Relaxed structures: MgSc2C2

In MgSc2C2, every Sc atom was replaced by Ga, Y or Er. Each began in the structure of MgSc2C2, and the atoms and the lattice relaxed within its symmetry.

MgSc2C2 (P-6m2), relaxed in r2SCAN (VASP):
{"group": "P-6m2", "cell": {"a": 3.642, "c": 6.821}, "sites": [["C", "1d", "1/3", "2/3", 0.5], ["C", "1e", "2/3", "1/3", 0], ["Mg", "1f", "2/3", "1/3", 0.5], ["Sc", "2h", "1/3", "2/3", 0.1824]]}

MgSc2C2 (P-6m2), relaxed in PBEsol (VASP):
{"group": "P-6m2", "cell": {"a": 3.619, "c": 6.774}, "sites": [["C", "1d", "1/3", "2/3", 0.5], ["C", "1e", "2/3", "1/3", 0], ["Mg", "1f", "2/3", "1/3", 0.5], ["Sc", "2h", "1/3", "2/3", 0.1818]]}

MgGa2C2 (P-6m2), unstable to distortion according to a learned potential, relaxed in PBEsol (VASP):
{"group": "P-6m2", "cell": {"a": 3.57, "c": 6.087}, "sites": [["C", "1d", "1/3", "2/3", 0.5], ["C", "1e", "2/3", "1/3", 0], ["Ga", "2h", "1/3", "2/3", 0.1891], ["Mg", "1f", "2/3", "1/3", 0.5]]}

MgGa2C2 (P-6m2), unstable to distortion according to a learned potential, relaxed in PBE (GPAW):
{"group": "P-6m2", "cell": {"a": 3.608, "c": 6.244}, "sites": [["C", "1d", "1/3", "2/3", 0.5], ["C", "1e", "2/3", "1/3", 0], ["Ga", "2h", "1/3", "2/3", 0.1879], ["Mg", "1f", "2/3", "1/3", 0.5]]}

MgY2C2 (P-6m2), relaxed in PBE (GPAW):
{"group": "P-6m2", "cell": {"a": 3.77, "c": 7.471}, "sites": [["C", "1d", "1/3", "2/3", 0.5], ["C", "1e", "2/3", "1/3", 0], ["Mg", "1f", "2/3", "1/3", 0.5], ["Y", "2h", "1/3", "2/3", 0.1832]]}

MgY2C2 (P-6m2), held on the lattice of MgSc2C2, relaxed in r2SCAN (VASP):
{"group": "P-6m2", "cell": {"a": 3.642, "c": 6.82}, "sites": [["C", "1d", "1/3", "2/3", 0.5], ["C", "1e", "2/3", "1/3", 0], ["Mg", "1f", "2/3", "1/3", 0.5], ["Y", "2h", "1/3", "2/3", 0.1827]]}

MgY2C2 (P-6m2), held on the lattice of MgSc2C2, relaxed in PBEsol (VASP):
{"group": "P-6m2", "cell": {"a": 3.619, "c": 6.774}, "sites": [["C", "1d", "1/3", "2/3", 0.5], ["C", "1e", "2/3", "1/3", 0], ["Mg", "1f", "2/3", "1/3", 0.5], ["Y", "2h", "1/3", "2/3", 0.1826]]}

MgY2C2 (P-6m2), held on the lattice of MgSc2C2, relaxed in PBE (GPAW):
{"group": "P-6m2", "cell": {"a": 3.645, "c": 6.843}, "sites": [["C", "1d", "1/3", "2/3", 0.5], ["C", "1e", "2/3", "1/3", 0], ["Mg", "1f", "2/3", "1/3", 0.5], ["Y", "2h", "1/3", "2/3", 0.1829]]}
